Relaxed point defects in LaZnPO (P4/nmm)

Each is one defect in a periodic cell, named by the atoms that it adds and removes. Nearby atoms may have rearranged, and its site needn't be the most stable one. Unless it was free, the lattice is the bulk crystal's, which may come from another functional.

La in place of one O atom (La17O15P16Zn16, charge +1), loosely relaxed in r2SCAN:
64
Lattice="-8.0571 -8.0571 0 8.0571 -8.0571 0 0 -8.0571 8.9415" pbc="T T T"
O -2.985 -13.12 0.003
O -0.991 -11.098 0.005
O 1.024 -9.058 0.004
O 5.072 -9.036 0.001
O -1.004 -7.049 0.011
O 3.043 -7.049 0.049
O -0.99 -3.002 0.004
O -0.837 -15.106 0.099
La 1.044 -11.078 1.231
La -3 -7.051 1.246
La 1.046 -3.023 1.23
La -2.991 -11.089 1.311
La 5.067 -11.067 1.309
La 5.072 -7.05 1.281
La 1.009 -7.047 1.287
La 0.793 -15.107 1.999
P 2.99 -13.121 3.049
P -5.008 -13.049 2.995
P -1.065 -9.089 2.951
P 3.051 -9.107 2.994
P -5.07 -9.04 3.049
P -1.066 -5.01 2.952
P -1.062 -17.134 3.154
P -1.062 -13.084 3.156
Zn 0.996 -9.143 4.34
Zn -1.121 -7.051 4.286
Zn 3.039 -7.049 4.334
Zn 0.994 -4.954 4.346
Zn 3.023 -11.121 4.422
Zn 7.07 -11.13 4.433
Zn -5.035 -11.038 4.425
Zn -0.985 -11.027 4.431
Zn 3.039 -15.11 4.525
Zn -3.068 -13.088 4.522
Zn 5.017 -13.132 4.464
Zn 4.988 -9.067 4.522
Zn -3.041 -9.025 4.462
Zn 1.003 -17.167 4.591
Zn -1.107 -15.112 4.617
Zn 1.005 -13.051 4.59
P 0.905 -7.05 5.535
P 1.016 -19.17 5.909
P 0.995 -15.108 5.926
P 5.052 -15.108 5.908
P 5.074 -11.143 5.873
P -2.982 -11.013 5.873
P 1.018 -11.044 5.905
P -3.134 -15.107 5.978
La -4.76 -17.48 7.47
La -4.759 -12.734 7.47
La -1.097 -21.082 7.659
La -0.955 -17.114 7.698
La 3.035 -17.046 7.686
La 3.04 -13.169 7.681
La -0.955 -13.098 7.696
La -1.095 -9.132 7.66
La -6.539 -15.108 8.185
O 1.09 -21.123 8.877
O 3.083 -19.072 8.929
O -3.022 -17.127 8.922
O -3.022 -13.089 8.923
O 1.027 -13.096 8.94
O 3.085 -11.143 8.927
O 1.09 -9.091 8.878

La in place of one O atom (La17O15P16Zn16, charge +3), loosely relaxed in r2SCAN:
64
Lattice="-8.0571 -8.0571 0 8.0571 -8.0571 0 0 -8.0571 8.9415" pbc="T T T"
O -2.978 -13.128 0.008
O -0.987 -11.098 0.01
O 3.09 -10.996 0.002
O -3.033 -9.074 0.003
O 1.025 -9.054 0.014
O 5.078 -9.031 0.007
O -1.007 -7.05 0.012
O -3.035 -5.025 0.002
O 1.025 -5.046 0.01
O 3.092 -3.105 0
O -0.986 -3.003 0.009
O -0.806 -15.107 0.071
O 3.043 -7.05 0.053
La 1.05 -11.068 1.23
La 1.054 -3.034 1.227
La -2.984 -11.099 1.315
La 5.073 -11.058 1.316
La 5.087 -7.051 1.262
La -2.978 -7.05 1.252
La 1.008 -7.049 1.294
La 0.821 -15.105 2.003
P -1.059 -9.115 2.942
P -1.062 -4.98 2.943
P -5.009 -13.055 2.99
P 2.988 -13.122 3.022
P 3.049 -9.105 2.989
P -5.067 -9.038 3.017
P -1.052 -17.113 3.122
P -1.053 -13.103 3.125
Zn 0.994 -9.16 4.312
Zn -1.153 -7.045 4.274
Zn 0.992 -4.93 4.31
Zn 5.019 -13.115 4.428
Zn 3.019 -11.118 4.429
Zn -5.036 -11.042 4.426
Zn -3.034 -9.043 4.424
Zn 3.036 -7.052 4.367
Zn 3.046 -15.111 4.546
Zn -3.073 -13.098 4.501
Zn -0.98 -11.052 4.468
Zn 7.074 -11.103 4.47
Zn 4.984 -9.062 4.5
Zn 1.02 -17.164 4.555
Zn 1.019 -13.055 4.564
Zn -1.127 -15.11 4.666
P 0.876 -7.045 5.48
P 1.028 -19.14 5.913
P 0.98 -15.11 5.923
P 5.046 -15.108 5.9
P 1.027 -11.071 5.913
P 5.069 -11.123 5.88
P -2.987 -11.034 5.879
P -3.168 -15.108 6.012
La -4.768 -17.508 7.518
La -4.769 -12.706 7.518
La -1.103 -21.061 7.671
La -0.958 -17.113 7.725
La 3.031 -17.038 7.703
La 3.033 -13.177 7.703
La -0.959 -13.101 7.725
La -1.103 -9.154 7.671
La -6.612 -15.107 8.116
O 1.121 -21.121 8.871
O -6.935 -17.15 8.87

La in place of one O atom (La17O15P16Zn16, charge +5), loosely relaxed in r2SCAN:
64
Lattice="-8.0571 -8.0571 0 8.0571 -8.0571 0 0 -8.0571 8.9415" pbc="T T T"
O -2.968 -13.142 0.009
O -0.984 -11.098 0.003
O 5.089 -9.015 0.008
O -0.999 -7.049 0.023
O 3.031 -7.049 0.046
O -0.984 -3 0.002
O -0.792 -15.106 0.168
La -3.005 -11.092 1.241
La 1.064 -11.061 1.191
La 5.052 -11.065 1.24
La 1.062 -3.039 1.189
La 5.001 -7.05 1.29
La -2.826 -7.05 1.345
La 1.026 -7.049 1.283
La 0.535 -15.108 2.056
P 2.945 -13.178 2.947
P -5.108 -8.98 2.946
P -5.056 -13.074 3.026
P -1.008 -9.056 2.977
P 3.001 -9.084 3.026
P -1.009 -5.043 2.98
P -1.106 -17.137 3.145
P -1.106 -13.08 3.145
Zn 5.008 -13.168 4.37
Zn 2.992 -11.17 4.354
Zn -5.061 -10.988 4.353
Zn 0.997 -9.105 4.419
Zn -3.044 -8.989 4.369
Zn -1.048 -7.05 4.441
Zn 2.984 -7.051 4.439
Zn 0.998 -4.997 4.42
Zn 0.992 -17.145 4.528
Zn 3.008 -15.108 4.496
Zn -3.103 -13.066 4.484
Zn 0.988 -13.069 4.528
Zn 7.075 -11.147 4.46
Zn -0.984 -11.011 4.456
Zn 4.953 -9.094 4.487
Zn -1.189 -15.111 4.72
P 5.068 -11.203 5.814
P -2.987 -10.955 5.813
P 1.013 -19.111 5.886
P 0.945 -15.107 5.906
P 5.024 -15.107 5.89
P 1.009 -11.104 5.886
P 0.947 -7.052 5.855
P -3.23 -15.107 6.04
La -4.797 -17.694 7.308
La -4.796 -12.519 7.306
La -1.011 -21.159 7.725
La -0.978 -17.111 7.722
La 3.046 -17 7.68
La 3.046 -13.212 7.68
La -0.977 -13.1 7.722
La -1.011 -9.053 7.725
La -5.918 -15.108 8.442
O 1.23 -21.246 8.844
O -6.827 -17.026 8.845
O 3.077 -19.026 8.893
O 1.013 -17.114 8.931
O -3.183 -17.024 8.891
O -3.183 -13.19 8.889
O 1.013 -13.099 8.93
O 3.077 -11.188 8.894

La in place of one O atom (La17O15P16Zn16, charge +2, atomic moments summing to 0.5 μB), loosely relaxed in r2SCAN:
64
Lattice="-8.0571 -8.0571 0 8.0571 -8.0571 0 0 -8.0571 8.9415" pbc="T T T"
O -2.95 -13.153 0.008
O 5.107 -9.004 0.008
O 3.053 -7.049 0.056
O -0.701 -15.108 0.191
La 1.054 -11.055 1.204
La 1.054 -3.046 1.202
La -2.988 -11.089 1.282
La 5.07 -11.068 1.283
La -2.915 -7.049 1.279
La 1.01 -7.05 1.27
La 5.067 -7.05 1.304
La 0.598 -15.107 2.275
P -5.05 -13.073 3.01
P 2.965 -13.142 2.982
P 3.007 -9.085 3.007
P -5.091 -9.014 2.977
P -1.03 -9.031 2.966
P -1.026 -5.068 2.967
P -1.125 -17.204 3.18
P -1.125 -13.01 3.179
Zn 5.018 -13.159 4.406
Zn 7.067 -11.191 4.435
Zn 3.002 -11.138 4.361
Zn -5.05 -11.016 4.36
Zn -0.993 -10.966 4.43
Zn 0.995 -9.095 4.398
Zn -3.041 -8.997 4.403
Zn 3.009 -7.051 4.383
Zn -1.045 -7.049 4.381
Zn 0.998 -5.009 4.405
Zn 3.056 -15.108 4.506
Zn -3.108 -13.053 4.519
Zn 4.948 -9.103 4.517
Zn 0.981 -17.212 4.563
Zn 0.976 -13.006 4.57
Zn -1.22 -15.107 4.664
P 0.97 -15.11 5.84
P 5.057 -11.202 5.845
P -2.999 -10.953 5.845
P 0.95 -7.054 5.757
P 1.017 -19.155 5.896
P 5.051 -15.108 5.897
P 1.015 -11.059 5.896
P -3.189 -15.107 6.001
La -4.785 -17.581 7.379
La -4.785 -12.633 7.38
La -1.029 -21.116 7.683
La -0.968 -17.117 7.682
La 3.063 -17.02 7.678
La 3.063 -13.195 7.677
La -0.968 -13.097 7.682
La -1.029 -9.098 7.683
La -6.324 -15.108 8.445
O 1.152 -21.066 8.768
O 1.151 -9.149 8.768
O -0.993 -19.143 8.939
O 3.101 -19.029 8.914
O -3.078 -17.102 8.887
O 1.022 -17.107 8.912
O -1.004 -15.107 8.925
O -3.078 -13.112 8.887
O 1.022 -13.107 8.91
O 3.101 -11.185 8.911
O -0.993 -11.071 8.938

La in place of one O atom (La17O15P16Zn16, charge +4, atomic moments summing to 0.5 μB), loosely relaxed in r2SCAN:
64
Lattice="-8.0571 -8.0571 0 8.0571 -8.0571 0 0 -8.0571 8.9415" pbc="T T T"
O -2.961 -13.141 0.007
O -0.986 -11.096 0.007
O 1.027 -9.05 0.005
O 5.096 -9.014 0.007
O -1.009 -7.049 0.016
O 1.026 -5.048 0.002
O -0.986 -3.003 0.006
O -0.732 -15.106 0.074
O 3.05 -7.049 0.058
La 1.057 -11.06 1.214
La 1.056 -3.038 1.213
La -2.982 -11.103 1.297
La 5.075 -11.054 1.296
La -2.95 -7.05 1.25
La 1.013 -7.049 1.29
La 5.076 -7.05 1.267
La 0.733 -15.107 2.095
P -1.05 -9.097 2.945
P -1.052 -5.001 2.947
P -5.018 -13.068 2.999
P 2.965 -13.136 3.008
P 3.043 -9.089 2.997
P -5.09 -9.025 3.006
P -1.066 -17.113 3.142
P -1.065 -13.102 3.142
Zn 0.996 -9.14 4.327
Zn -1.139 -7.05 4.323
Zn 0.992 -4.962 4.336
Zn 5.012 -13.131 4.408
Zn 3.009 -11.124 4.412
Zn -5.046 -11.036 4.413
Zn -3.042 -9.027 4.406
Zn 3.01 -7.05 4.391
Zn 3.037 -15.112 4.543
Zn -3.085 -13.093 4.499
Zn 7.076 -11.124 4.468
Zn -0.979 -11.033 4.466
Zn 4.972 -9.065 4.5
Zn 1.009 -17.173 4.568
Zn 1.009 -13.05 4.573
Zn -1.164 -15.107 4.7
P 0.872 -7.053 5.584
P 1.022 -19.145 5.908
P 0.961 -15.112 5.918
P 5.03 -15.107 5.902
P 1.023 -11.07 5.905
P 5.068 -11.149 5.856
P -2.987 -11.008 5.855
P -3.205 -15.107 6.035
La -4.768 -17.578 7.46
La -4.767 -12.635 7.459
La -1.074 -21.075 7.672
La -0.959 -17.114 7.725
La 3.041 -17.019 7.699
La 3.041 -13.193 7.698
La -0.959 -13.099 7.724
La -1.074 -9.138 7.671
La -6.484 -15.106 8.185
O 1.153 -21.114 8.832
O -6.905 -17.156 8.831
O 3.097 -19.033 8.93
O -3.064 -17.121 8.922
O -3.063 -13.093 8.922
O 3.097 -11.18 8.93

La in place of one P atom (La17O16P15Zn16, charge +2), loosely relaxed in r2SCAN:
64
Lattice="-8.0571 -8.0571 0 8.0571 -8.0571 0 0 -8.0571 8.9415" pbc="T T T"
O -1.002 -15.105 0
O -2.982 -13.06 0.032
O -5.012 -11.071 0.013
O -1.04 -11.09 0.015
O -3.076 -9.094 0.041
O 5.074 -9.095 0.01
O -3.074 -5.012 0.025
O 1.008 -1.022 0.002
La 1.011 -11.037 1.173
La 5.009 -7.056 1.189
La -3.04 -7.047 1.228
La 1.001 -3.075 1.164
La 0.999 -15.107 1.298
La -3.031 -11.084 1.348
La 5.026 -11.071 1.332
La 0.935 -7.057 1.541
P -1.029 -17.14 2.956
P -5.061 -13.12 2.975
P -0.977 -13.124 3.026
P 3.051 -13.098 2.982
P -5.059 -8.998 3.04
P -0.973 -9.044 2.992
P 2.981 -9.019 2.971
P -0.96 -5.073 2.983
Zn -2.997 -17.048 4.383
Zn 0.958 -17.022 4.412
Zn -2.99 -13.173 4.4
Zn 1.062 -13.177 4.419
Zn 5.03 -13.166 4.403
Zn -5.074 -11.051 4.382
Zn -0.963 -11.104 4.409
Zn 3.001 -11.082 4.379
Zn 7.082 -11.064 4.387
Zn -3.044 -8.979 4.41
Zn -5.031 -15.104 4.506
Zn -7.032 -13.066 4.454
Zn 1.02 -9.087 4.462
Zn -0.976 -7.051 4.515
Zn -0.84 -15.148 4.676
Zn 2.858 -15.056 4.751
P -3.02 -11.085 5.781
P 5.043 -11.07 5.783
P 1.006 -19.057 5.87
P -3.061 -15.115 5.898
P 5.139 -15.101 5.904
P 1.024 -11.144 5.875
P 1.032 -7.045 5.896
La 0.985 -15.12 7.368
La -1.281 -17.326 7.64
La 3.292 -17.326 7.595
La -1.278 -12.89 7.637
La 3.288 -12.891 7.59
La -0.966 -21.187 7.683
La -5.08 -17.087 7.686
La -5.083 -13.132 7.684
La -0.957 -9.025 7.686
O 3.013 -15.108 8.626
O 0.998 -17.034 8.693
O 0.995 -13.182 8.665
O -0.982 -15.109 8.794
O 1.004 -21.136 8.94
O 3.041 -19.143 8.938
O -5.05 -15.108 8.937
O -1.038 -11.072 8.937

La in place of one P atom (La17O16P15Zn16, charge +4), loosely relaxed in r2SCAN:
64
Lattice="-8.0571 -8.0571 0 8.0571 -8.0571 0 0 -8.0571 8.9415" pbc="T T T"
O -2.989 -13.058 0.031
O -1.034 -11.102 0.032
O 3.055 -11.117 0.043
O -5.003 -11.039 0.043
O -3.048 -9.091 0.044
O 5.068 -9.098 0.032
O -3.048 -5.008 0.044
O -1.034 -2.998 0.033
La 1.006 -11.053 1.193
La -3.007 -7.049 1.201
La 4.991 -7.05 1.176
La 1.005 -3.043 1.194
La 0.997 -15.107 1.259
La -3.016 -11.077 1.365
La 5.042 -11.079 1.364
La 0.954 -7.051 1.572
P -0.991 -17.107 3
P -5.067 -13.121 2.992
P -0.991 -13.106 2.996
P 2.996 -13.111 2.993
P -5.06 -9.045 2.996
P -0.983 -9.034 3.002
P 2.994 -9.036 2.994
P -0.982 -5.066 3.001
Zn -0.968 -19.124 4.43
Zn -3.015 -17.08 4.42
Zn 1.002 -17.04 4.419
Zn -0.94 -15.105 4.41
Zn 2.944 -15.105 4.381
Zn 1.001 -13.168 4.412
Zn -3.016 -13.137 4.413
Zn 5.024 -13.134 4.417
Zn -5.074 -11.074 4.427
Zn -0.968 -11.091 4.426
Zn 2.982 -11.085 4.426
Zn -3.033 -9.025 4.421
Zn -5.008 -15.107 4.482
Zn -7.044 -13.07 4.473
Zn 1.014 -9.086 4.471
Zn -1.042 -7.05 4.49
P -3.014 -11.086 5.799
P 5.039 -11.076 5.801
P 1.012 -19.053 5.889
P -2.929 -15.105 5.896
P 4.935 -15.106 5.895
P 1.011 -11.158 5.887
P 1.009 -7.05 5.899
La 1.055 -15.108 7.408
La 3.279 -17.398 7.642
La 3.28 -12.815 7.64
La -0.969 -21.183 7.694
La -1.252 -17.349 7.653
La -5.067 -17.079 7.698
La -5.068 -13.132 7.698
La -1.253 -12.863 7.654
La -0.97 -9.03 7.696
O 2.961 -15.106 8.645
O 1.013 -17.043 8.671
O -0.913 -15.107 8.727
O 1.012 -13.168 8.662
O 1.005 -21.138 8.928
O -5.025 -15.106 8.931
O 7.035 -15.106 8.932
O 1.006 -9.075 8.928

La in place of one P atom (La17O16P15Zn16, charge +6), relaxed in r2SCAN:
64
Lattice="-8.0571 -8.0571 0 8.0571 -8.0571 0 0 -8.0571 8.9415" pbc="T T T"
O -1.023 -15.107 0.023
O 1.004 -13.077 0.022
O -7.053 -9.079 0.023
O -5.021 -7.049 0.025
O -2.995 -13.063 0.054
O -1.034 -11.101 0.051
O 3.051 -11.111 0.062
O -5.006 -11.046 0.061
O -3.049 -9.089 0.055
O 5.062 -9.095 0.054
O -3.049 -5.011 0.057
O -1.034 -3 0.052
La 1.004 -11.033 1.178
La -2.983 -7.051 1.187
La 4.987 -7.051 1.172
La 1.005 -3.066 1.178
La 1 -15.107 1.288
La -3.017 -11.073 1.371
La 5.039 -11.082 1.372
La 0.971 -7.048 1.509
P -5.067 -13.118 2.991
P -0.982 -9.042 2.999
P 2.989 -9.038 2.99
P -0.982 -5.06 2.997
P -0.985 -17.094 3.053
P -0.981 -13.119 3.056
P 2.994 -13.127 3.053
P -5.061 -9.028 3.053
Zn 1.009 -17.361 4.264
Zn -1.252 -15.107 4.274
Zn 3.262 -15.105 4.279
Zn 1.012 -12.856 4.273
Zn -3.064 -13.092 4.44
Zn 5.074 -13.091 4.445
Zn -2.982 -9.06 4.446
Zn 4.992 -9.059 4.439
Zn -5.039 -11.116 4.461
Zn 7.051 -11.113 4.468
Zn -1.002 -11.043 4.476
Zn 3.018 -11.038 4.46
Zn 1.01 -9.061 4.464
Zn -1 -7.051 4.465
Zn 3.015 -7.05 4.467
Zn 1.009 -5.038 4.464
P -3.02 -11.081 5.834
P 5.036 -11.072 5.833
P 1.01 -19.08 5.905
P -2.962 -15.105 5.911
P 4.974 -15.105 5.92
P 1.013 -11.134 5.91
P 1.01 -7.05 5.914
La 1.043 -15.109 7.28
La 3.286 -17.397 7.649
La 3.284 -12.818 7.649
La -0.959 -21.194 7.72
La -1.262 -17.361 7.654
La -5.08 -17.072 7.724
La -5.079 -13.142 7.723
La -1.261 -12.853 7.655
La -0.959 -9.021 7.721
O 1.014 -17.006 8.608
O -0.883 -15.107 8.642
O 2.905 -15.108 8.588
O 1.013 -13.21 8.612

La in place of one P atom (La17O16P15Zn16, charge -2), loosely relaxed in r2SCAN:
64
Lattice="-8.0571 -8.0571 0 8.0571 -8.0571 0 0 -8.0571 8.9415" pbc="T T T"
O -1.002 -15.106 0.041
O 1.011 -13.102 0.005
O -5.04 -11.075 0.033
O -1.046 -11.148 0.041
O 3.017 -11.081 0.033
O -7.046 -9.054 0.004
O -3.05 -9.118 0.033
O -5.02 -7.049 0.009
O -3.049 -4.982 0.029
O -1.046 -2.953 0.041
La -3.005 -7.05 1.243
La 4.989 -7.048 1.204
La 0.996 -3.024 1.249
La -3.063 -11.118 1.35
La 0.996 -11.073 1.251
La 1.019 -15.107 1.35
La 4.996 -11.041 1.351
La 0.975 -7.051 1.375
P -1.012 -17.169 2.944
P -1.013 -13.044 2.939
P -5.04 -13.147 3.024
P 3.004 -13.093 3.036
P -5.056 -9.063 3.034
P -0.96 -9.045 3.006
P 3.017 -9.013 3.026
P -0.958 -5.054 3.006
Zn -0.919 -19.113 4.392
Zn -2.943 -17.071 4.422
Zn -0.768 -15.106 4.386
Zn 5.02 -13.165 4.411
Zn -2.943 -13.143 4.419
Zn -5.083 -11.062 4.394
Zn -0.921 -11.102 4.387
Zn 2.974 -11.097 4.401
Zn -3.043 -8.992 4.41
Zn -4.974 -15.109 4.506
Zn -7.026 -13.133 4.514
Zn 1.029 -9.026 4.515
Zn -0.928 -7.05 4.463
Zn 1.046 -16.96 4.738
Zn 1.046 -13.255 4.734
Zn 2.813 -15.106 4.864
P -3.007 -11.073 5.801
P 5.051 -11.086 5.803
P 1.019 -19.237 5.897
P -2.866 -15.106 5.885
P 5.173 -15.107 5.881
P 1.015 -10.979 5.898
P 1.082 -7.051 5.939
La 0.643 -15.099 7.116
La -1.201 -17.417 7.648
La 3.152 -17.256 7.593
La 3.145 -12.957 7.594
La -1.192 -12.802 7.65
La -0.971 -21.215 7.67
La -5.072 -17.106 7.698
La -5.073 -13.106 7.695
La -0.972 -8.999 7.672
O 0.967 -17.103 8.723
O 2.897 -15.107 8.707
O 0.968 -13.11 8.732
O 5.029 -17.113 8.932
O -0.99 -15.109 8.94
O 5.028 -13.101 8.927

La in place of one P atom (La17O16P15Zn16, charge +3, atomic moments summing to 0.5 μB), loosely relaxed in r2SCAN:
64
Lattice="-8.0571 -8.0571 0 8.0571 -8.0571 0 0 -8.0571 8.9415" pbc="T T T"
O -2.986 -13.06 0.028
O -5.011 -11.056 0.026
O -1.037 -11.094 0.021
O 3.045 -11.099 0.029
O -3.063 -9.09 0.041
O 5.07 -9.095 0.028
O -3.064 -5.008 0.042
O -1.036 -3.006 0.022
La 1.001 -11.042 1.187
La -3.027 -7.05 1.217
La 5.001 -7.05 1.186
La 1.004 -3.055 1.185
La 0.994 -15.106 1.279
La -3.024 -11.082 1.35
La 5.034 -11.073 1.351
La 0.944 -7.054 1.556
P -0.996 -17.11 2.999
P -5.067 -13.123 2.981
P -0.999 -13.106 2.999
P 3.017 -13.127 3.006
P -5.042 -9.028 3.006
P -0.974 -9.04 2.991
P 2.99 -9.034 2.981
P -0.973 -5.061 2.989
Zn -0.968 -19.121 4.416
Zn -3.003 -17.061 4.402
Zn 1.008 -17.039 4.418
Zn -3.006 -13.152 4.404
Zn 1.007 -13.17 4.41
Zn 5.03 -13.15 4.414
Zn -5.068 -11.066 4.401
Zn -0.967 -11.095 4.416
Zn 2.989 -11.09 4.402
Zn -3.029 -9.007 4.413
Zn -5.017 -15.107 4.496
Zn -0.875 -15.108 4.548
Zn -7.04 -13.071 4.46
Zn 1.017 -9.087 4.461
Zn -1.014 -7.05 4.498
Zn 2.899 -15.107 4.561
P -3.017 -11.084 5.79
P 5.039 -11.072 5.79
P 1.016 -19.059 5.88
P -3.003 -15.106 5.897
P 5.051 -15.107 5.902
P 1.016 -11.156 5.88
P 1.018 -7.049 5.894
La 1.022 -15.107 7.377
La 3.285 -17.363 7.62
La -1.269 -17.336 7.645
La -1.269 -12.878 7.647
La 3.285 -12.85 7.619
La -0.969 -21.182 7.688
La -5.075 -17.083 7.693
La -5.077 -13.127 7.694
La -0.97 -9.03 7.689
O 2.986 -15.107 8.635
O 1.004 -17.038 8.671
O 1.005 -13.176 8.671
O -0.948 -15.108 8.754
O 1.002 -21.135 8.936
O -5.04 -15.105 8.933
O 7.044 -15.106 8.933
O 1.003 -9.077 8.935

La in place of one P atom (La17O16P15Zn16, charge +5, atomic moments summing to 0.4 μB), loosely relaxed in r2SCAN:
64
Lattice="-8.0571 -8.0571 0 8.0571 -8.0571 0 0 -8.0571 8.9415" pbc="T T T"
O -2.989 -13.06 0.049
O 1.006 -13.08 0
O -1.032 -11.103 0.049
O 5.068 -9.095 0.048
O -5.025 -7.049 0.004
O 7.036 -7.049 0.003
O -1.031 -2.996 0.049
O 1.005 -1.019 0.002
O 3.053 -11.117 0.057
O -5.006 -11.038 0.059
O -3.052 -9.09 0.054
O -3.051 -5.008 0.055
La 1.008 -11.044 1.189
La 4.991 -7.05 1.178
La -2.997 -7.049 1.193
La 1.006 -3.054 1.194
La 0.998 -15.107 1.274
La -3.016 -11.075 1.367
La 5.042 -11.078 1.366
La 0.964 -7.049 1.531
P -0.994 -17.107 3.018
P -5.07 -13.123 2.992
P -0.996 -13.104 3.018
P 3.001 -13.115 3.019
P -5.058 -9.04 3.02
P -0.98 -9.037 3
P 2.987 -9.034 2.99
P -0.982 -5.065 3
Zn 1.002 -17.179 4.342
Zn -1.074 -15.106 4.332
Zn 3.097 -15.105 4.323
Zn 1.003 -13.028 4.338
Zn -3.042 -13.119 4.426
Zn 5.051 -13.115 4.433
Zn -5.061 -11.096 4.438
Zn 2.996 -11.061 4.437
Zn 7.071 -11.09 4.449
Zn -3.006 -9.042 4.429
Zn 5.017 -9.038 4.421
Zn -5.024 -15.108 4.473
Zn -7.047 -13.084 4.469
Zn -0.985 -11.067 4.451
Zn 1.011 -9.075 4.468
Zn -1.02 -7.052 4.476
P -3.021 -11.084 5.811
P 5.035 -11.071 5.811
P 1.011 -19.059 5.89
P -2.933 -15.108 5.895
P 4.945 -15.108 5.903
P 1.012 -11.155 5.892
P 1.009 -7.051 5.908
La 1.048 -15.109 7.354
La -0.97 -21.183 7.707
La -1.259 -17.357 7.665
La 3.285 -17.399 7.656
La -5.07 -17.079 7.71
La -5.068 -13.133 7.708
La -1.259 -12.856 7.665
La 3.285 -12.814 7.658
La -0.97 -9.029 7.708
O 1.015 -17.031 8.642
O 2.938 -15.107 8.623
O 1.014 -13.183 8.646
O -0.902 -15.106 8.687

La in place of one P atom (La17O16P15Zn16, charge -1, atomic moments summing to 0.5 μB), loosely relaxed in r2SCAN:
64
Lattice="-8.0571 -8.0571 0 8.0571 -8.0571 0 0 -8.0571 8.9415" pbc="T T T"
O -1 -15.106 0.041
O 1.01 -13.1 0.013
O -5.039 -11.076 0.03
O -1.049 -11.144 0.039
O 3.016 -11.08 0.03
O -7.047 -9.056 0.013
O -3.056 -9.117 0.037
O -5.022 -7.05 0.011
O -3.057 -4.982 0.039
O -1.048 -2.954 0.041
La 0.998 -11.071 1.237
La -3.01 -7.05 1.249
La 4.989 -7.049 1.201
La 1 -3.028 1.236
La 1.022 -15.107 1.343
La -3.063 -11.119 1.353
La 4.993 -11.034 1.351
La 0.984 -7.049 1.366
P -1.013 -17.164 2.944
P -1.012 -13.051 2.943
P -5.037 -13.148 3.012
P 3.011 -13.08 3.024
P -5.049 -9.077 3.022
P -0.955 -9.042 2.997
P 3.019 -9.01 3.014
P -0.955 -5.056 2.997
Zn -0.924 -19.113 4.403
Zn -2.946 -17.069 4.413
Zn -0.77 -15.11 4.417
Zn 5.018 -13.164 4.398
Zn -2.946 -13.144 4.411
Zn -5.079 -11.069 4.407
Zn -0.927 -11.102 4.399
Zn 2.977 -11.091 4.411
Zn -3.041 -8.992 4.393
Zn -4.975 -15.107 4.512
Zn -7.022 -13.127 4.494
Zn 1.033 -9.031 4.496
Zn -0.928 -7.049 4.474
Zn 1.058 -16.977 4.716
Zn 1.056 -13.247 4.712
Zn 2.81 -15.109 4.895
P -3.008 -11.073 5.807
P 5.049 -11.082 5.808
P 1.017 -19.235 5.904
P -2.87 -15.106 5.894
P 5.169 -15.108 5.883
P 1.015 -10.986 5.902
P 1.086 -7.051 5.938
La 0.654 -15.105 7.137
La 3.16 -17.261 7.597
La 3.159 -12.953 7.598
La -0.974 -21.215 7.684
La -1.213 -17.405 7.664
La -5.077 -17.105 7.704
La -5.076 -13.109 7.704
La -1.214 -12.806 7.667
La -0.973 -8.998 7.685
O 0.966 -17.097 8.707
O 2.893 -15.106 8.695
O 0.966 -13.116 8.709
O 5.032 -17.112 8.932
O -0.998 -15.106 8.928
O 5.033 -13.099 8.933

Zn in place of one O atom (La16O15P16Zn17, charge +2), loosely relaxed in r2SCAN:
64
Lattice="-8.0571 -8.0571 0 8.0571 -8.0571 0 0 -8.0571 8.9415" pbc="T T T"
O -3.011 -13.106 0.02
O -0.984 -11.104 0.01
O 3.048 -11.039 0.002
O 1.013 -9.07 0.013
O 5.046 -9.05 0.02
O -1.021 -7.051 0.03
O 3.019 -7.05 0.031
O 1.014 -5.032 0.015
O 3.048 -3.062 0.001
O -0.984 -2.996 0.008
O -0.983 -15.106 0.1
La 1.036 -11.119 1.217
La -3.008 -7.051 1.206
La 1.036 -2.98 1.215
La -3 -11.095 1.268
La 5.057 -11.062 1.266
La 1.006 -7.052 1.272
La 5.01 -7.05 1.286
La 0.813 -15.107 1.62
P -5.043 -13.085 3.031
P 2.999 -13.125 2.997
P -1.023 -9.064 3.001
P 3.016 -9.073 3.031
P -5.059 -9.031 2.994
P -1.024 -5.036 3.002
P -1.025 -17.119 3.066
P -1.025 -13.096 3.068
Zn 5.023 -13.122 4.434
Zn -7.055 -13.048 4.431
Zn 3.023 -11.118 4.43
Zn -5.035 -11.038 4.427
Zn 1.003 -9.111 4.428
Zn -3.035 -9.036 4.429
Zn -1.079 -7.05 4.433
Zn 1.008 -17.12 4.491
Zn -5.022 -15.108 4.474
Zn 3.013 -15.107 4.498
Zn -3.038 -13.096 4.473
Zn 1.009 -13.09 4.493
Zn -0.993 -11.058 4.474
Zn 7.064 -11.098 4.472
Zn 5.02 -9.06 4.472
Zn -1.067 -15.109 4.572
P 0.956 -7.052 5.82
P 1.023 -19.118 5.907
P 0.995 -15.106 5.925
P 5.021 -15.109 5.912
P 1.023 -11.093 5.909
P 5.062 -11.115 5.873
P -2.996 -11.041 5.874
P -3.06 -15.107 5.954
La -4.869 -17.414 7.509
La -4.871 -12.8 7.51
La -1.016 -21.167 7.727
La -0.969 -17.127 7.718
La 3.036 -17.064 7.709
La 3.036 -13.152 7.708
La -0.969 -13.089 7.72
La -1.016 -9.046 7.728
Zn -6.267 -15.108 8.015
O 1.061 -21.279 8.916
O -3.058 -17.111 8.917
O -6.996 -16.992 8.914
O -3.059 -13.105 8.918
